Relaxed point defects in Sr3Ga3Ge2TaO14 (P321)

Each is one defect in a periodic cell, named by the atoms that it adds and removes. Nearby atoms may have rearranged, and its site needn't be the most stable one. Unless it was free, the lattice is the bulk crystal's, which may come from another functional.

O in place of one Ta atom (Ga9Ge6O43Sr9Ta2, charge +2, atomic moments summing to 0.9 μB), loosely relaxed in r2SCAN:
69
Lattice="8.3958 0 -5.1176 -4.1979 7.271 -5.1176 4.1979 7.271 5.1176" pbc="T T T"
O 4.686 7.687 -8.607
Ga 5.03 5.695 -7.588
Ga 2.127 7.255 -7.582
Ga 5.153 9.155 -7.569
O 6.852 9.276 -6.87
O 4.882 3.973 -6.809
O 0.999 8.42 -6.675
O 3.241 6.277 -6.512
O 5.785 6.68 -6.193
O 4.146 9.014 -6.07
Sr 6.707 3.048 -5.104
Sr 2.51 4.221 -5.125
Sr -0.854 7.341 -5.118
Sr 7.929 7.252 -5.112
Sr 2.365 10.345 -5.07
Sr 6.339 10.889 -5.1
O 7.789 13.538 -5.1
Ta 4.356 7.339 -5.018
O -0.089 9.717 -4.195
O 7.961 12.548 -4.173
O 4.366 2.422 -4.114
O 8.446 9.612 -4.114
O 2.887 8.151 -3.983
O 4.078 5.723 -3.913
O 5.761 8.061 -3.891
O 7.48 0.939 -3.637
O 0.442 3.426 -3.534
O 9.098 3.391 -3.488
O 6.861 5.038 -3.492
O -1.764 5.328 -3.499
O 0.866 6.189 -3.513
O 2.564 12.404 -3.523
O 5.155 13.496 -3.458
O 9.433 6.197 -3.315
O 4.801 10.699 -3.272
Ge -0.159 4.94 -2.761
Ge 8.441 4.865 -2.678
Ge 4.142 12.242 -2.687
Ga 5.286 5.422 -2.56
Ga 2.081 7.265 -2.611
Ge 0.03 9.709 -2.464
Ge 4.233 2.417 -2.384
Ga 5.379 9.121 -2.434
Ge 8.595 9.675 -2.385
O 2.567 2.252 -1.727
O 1.068 8.516 -1.663
O 0.56 11.24 -1.705
O 4.79 3.914 -1.588
O 9.734 8.505 -1.605
O 7 9.423 -1.576
O 5.63 6.653 -1.254
O 2.887 6.391 -1.213
O 4.04 8.974 -1.205
O -0.026 4.764 -1.032
O 8.351 4.758 -0.952
O 4.023 12.363 -0.962
O 11.076 5.91 -0.932
Sr 2.431 4.263 -0.061
Sr 7.838 7.261 -0.113
Ta 4.179 7.393 -0.1
Sr 2.342 10.461 -0.019
O 5.743 8.008 0.95
O 2.929 8.359 1.097
O 3.805 5.934 1.357
Ga 5.297 9.124 2.309
Ga 5.18 5.514 2.473
Ga 2.45 7.258 2.52
O 4.3 7.964 3.438
O 5.405 6.982 3.646

O in place of one Ta atom (Ga9Ge6O43Sr9Ta2, charge +4, atomic moments summing to 0.9 μB), loosely relaxed in r2SCAN:
69
Lattice="8.3958 0 -5.1176 -4.1979 7.271 -5.1176 4.1979 7.271 5.1176" pbc="T T T"
O 3.343 8.067 -8.819
O 4.666 7.667 -8.59
Ga 5.188 9.207 -7.563
Ga 5.086 5.639 -7.511
Ga 2.083 7.163 -7.53
O 6.866 9.267 -6.874
O 4.893 3.931 -6.786
O 1.043 8.43 -6.703
O 3.282 6.237 -6.538
O 5.793 6.704 -6.187
O 4.104 8.981 -6.143
Sr 6.66 3.127 -5.121
Sr 2.527 4.218 -5.142
Sr 7.929 7.263 -5.138
Sr -0.739 7.383 -5.086
Sr 2.373 10.359 -5.079
Sr 6.329 10.837 -5.058
O 7.765 13.513 -5.106
Ta 4.357 7.356 -4.999
O -0.058 9.767 -4.177
O 7.962 12.548 -4.204
O 4.346 2.421 -4.118
O 8.481 9.616 -4.114
O 2.89 8.169 -3.991
O 4.077 5.741 -3.91
O 5.756 8.105 -3.907
O 0.5 3.494 -3.57
O 9.036 3.36 -3.536
O 6.831 5.039 -3.487
O -1.768 5.333 -3.497
O 0.857 6.253 -3.485
O 2.539 12.442 -3.508
O 5.171 13.448 -3.484
O 9.41 6.157 -3.387
O 4.716 10.675 -3.29
Ge -0.147 4.977 -2.766
Ge 8.417 4.848 -2.705
Ge 4.12 12.23 -2.685
Ga 5.266 5.408 -2.552
Ga 2.094 7.308 -2.594
Ge 4.231 2.417 -2.39
Ga 5.361 9.142 -2.432
Ge 8.584 9.644 -2.384
Ge 0.05 9.723 -2.448
O 2.572 2.198 -1.714
O 4.753 3.914 -1.581
O 9.706 8.453 -1.606
O 1.111 8.568 -1.634
O 6.985 9.425 -1.586
O 0.516 11.262 -1.647
O 2.875 6.439 -1.171
O 5.632 6.616 -1.22
O 4.078 8.979 -1.147
O 8.399 4.742 -0.977
O -0.041 4.762 -1.043
O 4.049 12.407 -0.966
O 11.066 5.899 -0.914
Sr 2.409 4.265 -0.085
Sr 7.844 7.253 -0.117
Ta 4.223 7.383 -0.102
Sr 2.369 10.475 -0.01
O 5.777 7.951 1.013
O 3.055 8.437 1.216
O 3.742 5.961 1.393
Ga 5.348 9.206 2.236
Ga 5.125 5.435 2.426
Ga 2.348 7.246 2.439
O 4.307 7.944 3.418
O 5.306 7.028 3.639

O in place of one Ta atom (Ga9Ge6O43Sr9Ta2, charge -2, atomic moments summing to 0.9 μB), loosely relaxed in r2SCAN:
69
Lattice="8.3958 0 -5.1176 -4.1979 7.271 -5.1176 4.1979 7.271 5.1176" pbc="T T T"
Ga 4.874 8.92 -7.858
Ga 5.41 5.782 -7.731
Ga 2.122 7.392 -7.614
O 4.748 4.132 -6.914
O 6.725 9.462 -6.939
O 0.865 8.369 -6.633
O 3.044 6.414 -6.352
O 4.239 8.937 -6.09
O 5.804 6.477 -6.03
Sr 6.379 11.066 -5.226
Sr 6.69 3.026 -5.138
Sr 2.412 4.248 -5.08
Sr -0.875 7.25 -5.076
Ta 4.329 7.276 -5.075
Sr 2.409 10.29 -5.101
O 7.931 13.78 -5.131
Sr 7.911 7.235 -5.027
O 0.019 9.708 -4.194
O 8.349 9.707 -4.158
O 8.07 12.75 -4.241
O 4.184 2.385 -4.072
O 4.051 5.675 -3.887
O 5.759 7.971 -3.854
O 2.961 8.185 -3.89
O 2.64 12.335 -3.585
O 9.09 3.388 -3.531
O -1.554 4.906 -3.479
O 6.899 5.089 -3.485
O 0.94 6.095 -3.52
O -2.739 7.42 -3.463
O 5.207 13.497 -3.48
O 7.261 1.344 -3.436
O 0.772 3.275 -3.427
O 4.797 10.673 -3.436
O 9.532 6.194 -3.216
Ge 0.067 4.732 -2.726
Ge 8.486 4.852 -2.688
Ge 4.207 12.205 -2.743
Ga 5.294 5.439 -2.571
Ga 2.084 7.249 -2.598
Ga 5.237 9.097 -2.515
Ge -0.054 9.699 -2.46
Ge 8.367 9.851 -2.422
Ge 4.148 2.395 -2.333
O 0.943 8.428 -1.678
O 0.634 11.208 -1.718
O 4.847 3.885 -1.628
O 9.278 8.547 -1.6
O 6.784 9.627 -1.616
O 2.552 2.247 -1.54
O 2.892 6.294 -1.26
O 5.637 6.662 -1.262
O 3.959 8.892 -1.248
O 0.075 4.829 -0.983
O 8.341 4.768 -0.958
O 11.185 6.15 -0.99
O 4.145 12.182 -1.009
Sr 2.375 10.355 -0.053
Sr 2.458 4.215 0.009
Ta 4.141 7.301 -0.048
Sr 7.713 7.296 -0.033
O 5.603 8.024 0.995
O 2.706 8.147 0.956
O 4.046 5.723 1.153
Ga 5.289 5.525 2.495
Ga 2.318 7.622 2.71
Ga 5.257 8.749 2.692
O 5.768 6.959 3.472
O 3.585 8.782 3.467

O in place of one Ta atom (Ga9Ge6O43Sr9Ta2, charge -4, atomic moments summing to 0.9 μB), loosely relaxed in r2SCAN:
69
Lattice="8.3958 0 -5.1176 -4.1979 7.271 -5.1176 4.1979 7.271 5.1176" pbc="T T T"
Ga 4.907 8.944 -7.799
Ga 5.459 5.76 -7.69
Ga 2.089 7.4 -7.602
O 4.969 3.961 -6.774
O 6.702 9.574 -6.799
O 0.826 8.389 -6.61
O 2.94 6.429 -6.283
O 4.172 8.953 -6.071
O 5.708 6.464 -5.999
Sr 6.545 11.506 -5.27
Sr 6.725 2.952 -5.148
Sr 2.424 4.227 -5.113
Sr -0.899 7.245 -5.075
Ta 4.239 7.312 -5.056
Sr 7.811 7.308 -5.065
Sr 2.37 10.394 -5.06
O 7.732 13.611 -4.504
O 4.177 2.372 -4.064
O -0.065 9.715 -4.138
O 8.453 9.682 -4.126
O 3.975 5.7 -3.866
O 5.7 7.969 -3.863
O 2.883 8.243 -3.899
O 0.951 6.094 -3.556
O 8.087 12.609 -3.636
O 0.753 3.284 -3.491
O 9.09 3.377 -3.533
O -1.538 4.94 -3.516
O 6.815 4.976 -3.52
O 9.35 6.21 -3.478
O 4.866 10.76 -3.489
O 2.549 12.323 -3.491
O 7.258 1.373 -3.362
O -2.608 7.481 -3.355
O 5.116 13.546 -3.438
Ge 0.078 4.734 -2.764
Ge 8.443 4.876 -2.771
Ge 4.129 12.215 -2.724
Ga 5.262 5.444 -2.599
Ga 2.062 7.254 -2.611
Ga 5.282 9.182 -2.569
Ge -0.09 9.712 -2.397
Ge 8.482 9.769 -2.386
Ge 4.127 2.413 -2.325
O 0.873 8.369 -1.689
O 0.749 11.127 -1.664
O 2.515 2.344 -1.563
O 4.839 3.897 -1.631
O 9.303 8.363 -1.613
O 6.847 9.625 -1.648
O 5.704 6.694 -1.352
O 2.917 6.301 -1.324
O 3.99 8.904 -1.325
O 0.057 4.838 -1.025
O 8.366 4.865 -1.026
O 4.185 12.143 -0.987
Ta 4.207 7.283 -0.11
Sr 2.431 4.286 0.035
Sr 7.697 7.272 -0.013
Sr 2.447 10.31 -0.015
O 4.264 5.637 0.889
O 2.776 8.068 0.929
O 5.611 8.095 0.937
Ga 4.95 5.597 2.652
Ga 2.389 7.458 2.678
Ga 5.258 8.725 2.685
O 3.125 5.878 3.273
O 5.855 7.01 3.404
O 3.573 8.819 3.405

O in place of one Ta atom (Ga9Ge6O43Sr9Ta2, charge -6, atomic moments summing to 0.9 μB), loosely relaxed in r2SCAN:
69
Lattice="8.3958 0 -5.1176 -4.1979 7.271 -5.1176 4.1979 7.271 5.1176" pbc="T T T"
Ga 5.263 5.844 -7.835
Ga 2.379 7.11 -7.782
Ga 4.935 8.978 -7.747
O 1.012 8.227 -6.672
O 6.724 9.559 -6.66
O 4.717 4.048 -6.645
O 2.825 6.409 -6.076
O 5.626 6.486 -6.089
O 4.183 8.896 -6.012
Sr 6.713 2.957 -5.17
Sr 2.453 4.157 -5.069
Sr -0.795 7.167 -5.055
Sr 7.746 7.226 -5.078
Sr 6.727 11.578 -5.092
Ta 4.198 7.235 -5.014
Sr 2.392 10.269 -5.023
O -0.019 9.682 -4.055
O 4.225 2.3 -4.049
O 8.454 9.696 -4.045
O 4.026 5.597 -3.823
O 5.702 7.841 -3.789
O 2.869 8.158 -3.785
O -1.633 5.141 -3.645
O 9.217 3.425 -3.464
O 6.868 4.922 -3.478
O 0.855 5.924 -3.465
O 4.941 10.672 -3.453
O 7.78 13.049 -3.458
O 5.073 13.475 -3.482
O 7.315 1.388 -3.352
O -2.549 7.614 -3.406
O 2.539 12.133 -3.42
O 1.024 3.256 -3.293
O 9.287 6.309 -3.345
Ge -0.152 4.494 -2.682
Ge 8.494 4.874 -2.701
Ge 4.155 12.126 -2.72
Ga 5.302 5.353 -2.562
Ga 1.965 7.095 -2.592
Ga 5.33 9.093 -2.524
Ge 4.285 2.242 -2.309
Ge -0.095 9.661 -2.313
Ge 8.551 9.787 -2.302
O 4.897 3.785 -1.609
O 0.875 8.306 -1.626
O 6.907 9.436 -1.59
O 0.716 11.086 -1.554
O 2.69 2.133 -1.482
O 9.419 8.406 -1.505
O 2.938 6.255 -1.287
O 5.729 6.556 -1.271
O 4.068 8.853 -1.228
O 8.401 4.827 -0.959
O 0.063 4.866 -0.958
O 4.236 12.026 -0.982
Sr 2.469 4.167 -0.068
Ta 4.226 7.204 -0.074
Sr 7.736 7.261 -0.038
Sr 2.433 10.236 0.08
O 4.231 5.554 0.96
O 2.836 7.987 1.005
O 5.66 7.981 0.978
O 2.761 10.345 2.596
Ga 4.965 5.521 2.705
Ga 2.404 7.416 2.741
Ga 5.398 8.688 2.699
O 3.138 5.873 3.404
O 5.929 6.898 3.419
O 3.767 8.636 3.549

O in place of one Ge atom (Ga9Ge5O43Sr9Ta3, charge +2), loosely relaxed in r2SCAN:
69
Lattice="8.3958 0 -5.1176 -4.1979 7.271 -5.1176 4.1979 7.271 5.1176" pbc="T T T"
Ga 5.227 5.512 -7.651
Ga 2.118 7.23 -7.682
Ga 5.381 8.758 -7.345
O 0.894 8.319 -6.785
O 4.941 3.933 -6.721
O 6.882 9.571 -6.676
O 5.666 6.976 -6.561
O 3.03 6.324 -6.356
O 3.97 8.965 -6.199
Sr -0.653 7.252 -5.11
Sr 6.653 3.151 -4.989
Sr 2.389 4.229 -5.048
Ta 4.154 7.33 -5.04
Sr 7.792 7.294 -5.014
Sr 2.333 10.35 -5.023
Sr 6.663 11.409 -5.021
O 4.162 2.446 -4.124
O 4.318 5.635 -4.05
O -2.842 8.289 -4.122
O 0.036 9.627 -4.096
O 8.411 9.788 -4.106
O 7.011 0.904 -3.977
O 8.317 13.054 -3.967
O 9.287 2.466 -3.876
O 5.648 7.994 -3.943
O 2.852 8.129 -3.907
O 2.652 12.48 -3.552
O 5.276 13.294 -3.555
O 0.485 3.367 -3.48
O -1.587 5.239 -3.499
O 9.376 5.916 -3.548
O 1.046 6.071 -3.477
O 4.683 10.604 -3.536
O 6.97 5.193 -3.287
O 8.199 4.847 -2.673
Ge -0.036 4.884 -2.69
Ge 4.203 12.127 -2.736
Ga 10.359 7.198 -2.593
Ga 1.008 1.877 -2.492
Ga 2.113 7.221 -2.474
Ga 5.223 9.11 -2.529
Ge 4.184 2.408 -2.392
Ge 0.073 9.676 -2.364
Ge 8.398 9.765 -2.373
Ga 4.968 5.55 -2.334
O 9.239 8.354 -1.682
O 0.774 11.157 -1.666
O 2.58 2.295 -1.61
O 4.923 3.844 -1.635
O 0.969 8.345 -1.567
O 6.767 9.673 -1.649
O 8.224 5.038 -1.365
O 3.186 6.164 -1.404
O -0.339 1.583 -1.285
O 11.165 6.267 -1.218
O 3.962 8.828 -1.211
O 1.377 13.974 -1.217
O 5.726 6.717 -1.141
O -0.042 4.89 -0.954
O 4.198 12.149 -1.004
Ta 12.393 7.261 -0.128
Sr 2.399 4.157 0.116
Ta 4.239 7.3 0.055
Sr 7.76 7.376 0.08
Sr 2.439 10.391 0.069
O 2.701 8.03 1.061
O 4.085 5.676 1.17
O 5.59 8.022 1.212
Ga 5.29 5.488 2.55

O in place of one Ge atom (Ga9Ge5O43Sr9Ta3, charge +4, atomic moments summing to 1.7 μB), loosely relaxed in r2SCAN:
69
Lattice="8.3958 0 -5.1176 -4.1979 7.271 -5.1176 4.1979 7.271 5.1176" pbc="T T T"
Ga 2.108 7.156 -7.707
Ga 5.303 5.474 -7.604
Ga 5.419 8.747 -7.537
O 0.836 8.205 -6.845
O 6.832 9.662 -6.821
O 4.826 3.963 -6.668
O 5.681 7.001 -6.595
O 3.028 6.352 -6.283
O 4.021 9.069 -6.307
Ta 4.167 7.549 -5.228
Sr 6.566 2.994 -5.054
Sr 2.303 4.165 -5.118
Sr -0.617 7.208 -5.073
Ta 8.396 14.476 -5.087
Sr 7.844 7.306 -4.998
Sr 2.321 10.412 -4.988
Sr 6.696 11.397 -5.029
O -2.81 8.331 -4.174
O 4.105 2.445 -4.144
O 6.05 5.324 -4.077
O 0.089 9.627 -4.125
O 8.42 9.748 -4.096
O 4.706 5.568 -4.03
O 5.628 7.962 -3.985
O 7.108 0.89 -3.903
O 2.895 8.041 -3.931
O 8.347 12.985 -3.903
O 4.632 10.553 -3.559
O 2.667 12.496 -3.553
O 5.326 13.202 -3.576
O 0.496 3.322 -3.467
O -1.546 5.172 -3.454
O 1.095 6.011 -3.465
O 8.757 3.621 -3.277
O 9.4 5.891 -3.308
Ge 0.015 4.838 -2.654
O 8.625 4.87 -2.657
Ge 4.203 12.087 -2.744
Ga 5.193 9.074 -2.562
Ga 1.101 12.747 -2.556
Ga 1.03 1.851 -2.471
Ga 2.094 7.229 -2.472
Ge 4.162 2.315 -2.416
Ge 0.082 9.699 -2.393
Ge 8.367 9.767 -2.364
Ga 4.756 5.451 -2.083
O 5.022 3.719 -1.713
O 6.738 9.58 -1.662
O 0.787 11.152 -1.654
O 2.577 2.306 -1.593
O 0.94 8.345 -1.588
O 9.297 8.45 -1.599
O 3.105 6.081 -1.397
O 8.517 4.915 -1.346
O 3.949 8.703 -1.252
O 1.443 13.969 -1.22
O 11.277 6.274 -1.125
O 5.736 6.592 -1.109
O 4.225 12.077 -1.013
O -0.01 4.831 -0.911
Ta 4.248 7.28 0.107
Sr 7.788 7.34 0.066
Sr 2.455 10.365 0.054
Sr 2.359 4.055 0.189
O 2.663 7.953 1.044
O 4.108 5.616 1.148
O 5.589 8.001 1.215
Ga 2.354 7.573 2.813
O 3.752 8.726 3.696

O in place of one Ge atom (Ga9Ge5O43Sr9Ta3, charge -2), loosely relaxed in r2SCAN:
69
Lattice="8.3958 0 -5.1176 -4.1979 7.271 -5.1176 4.1979 7.271 5.1176" pbc="T T T"
Ga 5.213 9.096 -7.807
Ga 5.227 5.532 -7.742
Ga 2.071 7.207 -7.676
O 4.874 3.915 -6.762
O 6.789 9.313 -6.759
O 0.992 8.419 -6.745
O 2.971 6.311 -6.361
O 4.076 8.818 -6.354
O 5.745 6.533 -6.268
Sr 6.507 11.37 -5.258
Sr -0.719 7.26 -5.169
Ta 4.31 7.267 -5.151
Sr 2.343 10.266 -5.23
Sr 2.499 4.194 -5.129
Ta 8.316 14.463 -5.13
Sr 7.874 7.246 -5.009
Sr 6.901 3.265 -4.813
O -0.02 9.57 -4.154
O 4.167 2.381 -4.132
O 8.376 9.714 -4.147
O 4.146 5.636 -4.019
O 2.963 8.185 -3.967
O 8.131 12.808 -3.977
O 7.029 0.852 -3.949
O 5.7 7.952 -3.949
O -2.826 7.594 -3.787
O 9.098 3.249 -3.697
O -1.58 4.977 -3.499
O 0.867 6.276 -3.478
O 5.066 13.366 -3.478
O 4.95 10.536 -3.399
O 2.609 12.02 -3.387
O 0.925 3.518 -3.317
O 6.767 5.157 -3.061
Ge 0.015 4.914 -2.706
Ge 4.241 11.992 -2.681
Ga 2.135 7.323 -2.591
Ge 4.114 2.366 -2.402
Ga 4.949 5.579 -2.351
Ga 5.238 8.874 -2.394
Ge -0.047 9.625 -2.423
Ge 8.373 9.749 -2.405
O 7.898 5.636 -2.266
O 9.23 8.318 -1.768
O 0.416 11.184 -1.687
O 2.559 1.999 -1.625
O 4.671 3.872 -1.61
O 1.044 8.467 -1.597
O 6.806 9.506 -1.572
O 3.111 6.223 -1.483
O 11.22 6.353 -1.285
O 5.497 6.972 -1.26
O 1.39 13.75 -1.181
O 3.853 8.893 -1.121
O -0.083 1.579 -1.023
O 8.051 4.893 -1.028
O -0.019 4.952 -0.969
O 4.232 12.112 -0.944
Sr 7.657 7.27 -0.087
Sr 2.28 10.46 -0.059
Sr 2.336 4.179 -0.021
Ta 3.931 7.312 0.135
O 1.952 6.769 0.762
O 4.24 5.543 0.969
O 5.587 7.771 1.235
O 3.298 8.676 1.565
Ga 5.249 5.421 2.48
Ga 2.166 7.434 2.479
Ga 5.102 9.048 2.515

O in place of one Ge atom (Ga9Ge5O43Sr9Ta3, charge +3, atomic moments summing to 0.8 μB), loosely relaxed in r2SCAN:
69
Lattice="8.3958 0 -5.1176 -4.1979 7.271 -5.1176 4.1979 7.271 5.1176" pbc="T T T"
Ga 5.249 5.486 -7.653
Ga 2.146 7.242 -7.689
Ga 5.443 8.668 -7.168
O 0.929 8.331 -6.784
O 4.913 3.919 -6.75
O 6.854 9.688 -6.747
O 5.69 6.9 -6.501
O 2.999 6.327 -6.33
O 3.955 8.923 -6.205
Sr 2.382 4.19 -5.075
Sr -0.588 7.2 -5.147
Sr 6.571 3.144 -5.043
Sr 7.782 7.222 -4.969
Ta 4.103 7.28 -4.99
Sr 2.321 10.339 -5.025
Sr 6.66 11.398 -4.985
O 4.166 2.444 -4.11
O 0.012 9.586 -4.102
O 8.412 9.788 -4.141
O 7.063 0.933 -3.973
O 9.277 2.555 -3.989
O 4.272 5.603 -4.028
O 5.63 7.981 -3.956
O -2.941 8.511 -3.994
O 2.846 8.137 -3.866
O 8.337 13.118 -3.942
O 4.686 10.611 -3.554
O 2.676 12.501 -3.561
O 5.311 13.299 -3.563
O 0.497 3.372 -3.481
O -1.571 5.258 -3.505
O 1.06 6.061 -3.466
O 6.848 5.09 -3.261
Ge -0.026 4.881 -2.684
Ge 4.225 12.136 -2.75
O 8.051 4.74 -2.62
Ga 5.222 9.118 -2.555
Ga 1.017 1.887 -2.502
Ge 4.176 2.392 -2.377
Ga 2.083 7.227 -2.447
Ge 0.085 9.681 -2.375
Ge 8.388 9.743 -2.41
Ga 4.945 5.54 -2.309
O 9.26 8.351 -1.718
O 6.774 9.637 -1.669
O 0.803 11.157 -1.699
O 2.578 2.236 -1.58
O 4.821 3.851 -1.57
O 0.91 8.327 -1.55
O 3.193 6.21 -1.382
O -0.321 1.561 -1.286
O 8.071 4.891 -1.317
O 11.095 6.253 -1.23
O 4 8.866 -1.203
O 1.364 13.95 -1.164
O 5.743 6.711 -1.143
O 4.213 12.164 -1.018
O -0.062 4.865 -0.95
Ta 12.33 7.214 -0.19
Sr 2.512 4.219 0.037
Sr 2.461 10.425 0.045
Ta 4.297 7.358 0.05
Sr 7.797 7.37 0.067
O 2.792 8.145 1.069
O 4.091 5.743 1.198
O 5.655 8.031 1.221
O 1.168 6.002 1.394
Ga 5.322 5.498 2.538
Ga 2.027 7.256 2.467

O in place of one Ge atom (Ga9Ge5O43Sr9Ta3, charge +1, atomic moments summing to 0.9 μB), loosely relaxed in r2SCAN:
69
Lattice="8.3958 0 -5.1176 -4.1979 7.271 -5.1176 4.1979 7.271 5.1176" pbc="T T T"
Ga 5.232 5.515 -7.666
Ga 2.12 7.242 -7.674
Ga 5.36 8.755 -7.339
O 0.906 8.349 -6.781
O 4.974 3.934 -6.728
O 6.856 9.57 -6.661
O 5.648 6.963 -6.558
O 3.009 6.312 -6.351
O 3.92 8.935 -6.228
Sr 2.403 4.218 -5.053
Sr -0.657 7.27 -5.126
Sr 6.678 3.138 -4.984
Sr 7.81 7.184 -4.97
Ta 4.141 7.32 -5.032
Sr 2.308 10.333 -5.015
Sr 6.673 11.41 -5.02
O 4.193 2.464 -4.112
O -2.841 8.254 -4.107
O 0.021 9.597 -4.07
O 8.439 9.806 -4.117
O 7.004 0.887 -3.991
O 4.234 5.658 -4.01
O 5.646 7.994 -3.974
O 8.313 13.046 -3.974
O 9.306 2.44 -3.883
O 2.848 8.143 -3.899
O 0.513 3.381 -3.496
O -1.583 5.253 -3.524
O 1.043 6.091 -3.462
O 4.74 10.586 -3.514
O 2.671 12.434 -3.536
O 5.279 13.297 -3.547
O 6.802 5.128 -3.282
Ge -0.037 4.885 -2.709
Ga 10.357 7.161 -2.703
Ge 4.23 12.103 -2.73
Ga 1.016 1.867 -2.528
O 7.96 4.656 -2.544
Ga 2.12 7.235 -2.459
Ga 5.265 9.06 -2.505
Ge 4.176 2.436 -2.378
Ge 8.441 9.759 -2.384
Ga 5.045 5.558 -2.337
Ge 0.051 9.658 -2.339
O 9.284 8.346 -1.712
O 6.81 9.675 -1.656
O 0.74 11.159 -1.667
O 2.572 2.29 -1.609
O 4.856 3.878 -1.576
O 0.965 8.345 -1.538
O 3.187 6.226 -1.355
O -0.275 1.597 -1.256
O 7.918 4.89 -1.236
O 11.158 6.282 -1.246
O 5.73 6.87 -1.24
O 3.964 8.891 -1.212
O 1.383 13.949 -1.217
O -0.093 4.855 -0.979
O 4.219 12.166 -0.998
Ta 12.384 7.255 -0.155
Sr 7.792 7.355 0.039
Sr 2.359 4.234 0.143
Ta 4.245 7.353 0.062
Sr 2.446 10.417 0.055
O 4.154 5.703 1.131
O 5.679 8.028 1.186
O 2.906 8.208 1.169
O 1.123 6.007 1.349
Ga 5.306 5.477 2.542

O in place of one Ge atom (Ga9Ge5O43Sr9Ta3, charge -1, atomic moments summing to 0.9 μB), loosely relaxed in r2SCAN:
69
Lattice="8.3958 0 -5.1176 -4.1979 7.271 -5.1176 4.1979 7.271 5.1176" pbc="T T T"
Ga 5.211 9.173 -7.756
Ga 5.234 5.441 -7.667
Ga 2.098 7.194 -7.685
O 0.934 8.354 -6.775
O 6.807 9.458 -6.761
O 4.916 3.835 -6.722
O 2.973 6.311 -6.341
O 5.752 6.554 -6.29
O 4.082 8.833 -6.316
Sr 6.649 11.411 -5.153
Sr 2.454 4.211 -5.114
Sr -0.708 7.252 -5.142
Ta 4.314 7.262 -5.15
Sr 2.313 10.207 -5.149
Ta 8.363 14.529 -5.096
Sr 7.878 7.261 -5.02
Sr 6.817 3.252 -4.818
O 4.12 2.36 -4.135
O 0.009 9.563 -4.146
O 8.384 9.751 -4.133
O 4.179 5.605 -4.035
O 2.963 8.146 -3.95
O 7.037 0.891 -3.927
O -2.789 7.805 -3.866
O 5.699 7.935 -3.931
O 8.197 12.891 -3.909
O 8.975 3.359 -3.58
O 2.668 12.256 -3.568
O 5.196 13.296 -3.553
O -1.587 5.031 -3.496
O 0.924 6.198 -3.511
O 4.829 10.502 -3.466
O 0.798 3.47 -3.411
O 6.821 5.313 -3.157
Ge 4.236 12.015 -2.75
Ge 0.007 4.894 -2.71
Ga 2.115 7.289 -2.586
Ge 4.105 2.361 -2.4
Ga 5.206 8.898 -2.423
Ge -0.002 9.66 -2.415
Ge 8.358 9.701 -2.392
Ga 4.838 5.582 -2.324
O 7.863 5.636 -2.284
O 9.13 8.21 -1.801
O 4.804 3.835 -1.662
O 0.632 11.176 -1.719
O 2.524 2.112 -1.631
O 1.002 8.412 -1.604
O 6.762 9.547 -1.596
O 3.104 6.173 -1.481
O 8.107 4.702 -1.348
O 11.244 6.352 -1.239
O 5.518 6.864 -1.186
O 1.399 13.805 -1.174
O 3.868 8.812 -1.12
O -0.131 1.636 -1.016
O -0.018 4.928 -0.975
O 4.194 12.103 -1.015
Sr 7.624 7.327 0.044
Sr 2.371 10.437 -0.013
Sr 2.283 4.166 0.051
Ta 3.915 7.252 0.173
O 1.925 6.731 0.78
O 4.204 5.495 1.002
O 5.55 7.714 1.308
O 3.268 8.615 1.575
Ga 5.311 5.497 2.459
Ga 2.161 7.38 2.514
Ga 5.057 9.051 2.527

Sr in place of one O atom (Ga9Ge6O41Sr10Ta3, charge +2), loosely relaxed in r2SCAN:
69
Lattice="8.3958 0 -5.1176 -4.1979 7.271 -5.1176 4.1979 7.271 5.1176" pbc="T T T"
Ga 5.052 9.11 -7.863
Ga 2.159 7.458 -7.661
Ga 5.302 5.548 -7.642
O 4.777 3.986 -6.735
O 0.924 8.559 -6.737
O 6.539 9.712 -6.684
O 3.811 8.798 -6.493
O 2.734 6.392 -6.248
O 5.572 6.671 -6.222
Sr 2.403 4.149 -5.207
Sr -0.68 7.24 -5.151
Sr 6.661 3.188 -5.121
Ta 4.055 7.248 -5.132
Sr 7.715 7.205 -5.057
Sr 4.595 10.472 -5.148
Sr 1.543 10.339 -4.953
Sr 7.436 11.488 -5.045
O 4.172 2.474 -4.214
O 5.491 8.292 -4.098
O -0.463 9.614 -4.099
O 8.636 9.621 -4.086
O 7.159 1.076 -3.934
O 3.96 5.795 -3.89
O -2.706 7.898 -3.934
O 2.796 8.368 -3.936
O 8.184 13.175 -3.729
O 0.57 3.311 -3.597
O 8.856 3.445 -3.555
O 6.81 5.224 -3.568
O 1.021 6.069 -3.568
O 2.847 12.044 -3.554
O -1.619 5.054 -3.531
O 9.408 6.147 -3.494
O 5.099 13.621 -3.431
O 5.476 10.893 -3.028
Ge 0.001 4.82 -2.812
Ge 8.352 4.938 -2.579
Ga 5.258 5.473 -2.624
Ga 2.004 7.318 -2.613
Ge 4.373 12.247 -2.583
Ge 4.076 2.453 -2.49
Ga 5.428 9.023 -2.418
Ge -0.249 9.685 -2.378
Ge 8.573 9.69 -2.345
O 0.678 11.118 -1.818
O 2.498 2.217 -1.735
O 4.617 3.992 -1.732
O 0.707 8.341 -1.713
O 9.615 8.499 -1.554
O 7.035 9.235 -1.571
O 5.683 6.699 -1.315
O -0.112 1.624 -1.184
O 2.806 6.476 -1.163
O 1.398 13.744 -1.158
O -0.048 4.881 -1.08
O 11.286 6.316 -1.114
O 4.199 8.882 -1.083
O 4.118 12.196 -0.886
Sr 2.193 4.204 -0.076
Ta 4.22 7.158 -0.051
Ta 0.009 0.086 -0.034
Sr 7.828 7.422 -0.014
Sr 2.537 10.325 -0.043
O 4.253 5.425 0.939
O 5.735 7.583 1.34
O 3.165 8.146 1.313
Ga 5.43 5.523 2.39
Ga 5.147 8.985 2.422
Ga 2.157 7.244 2.579
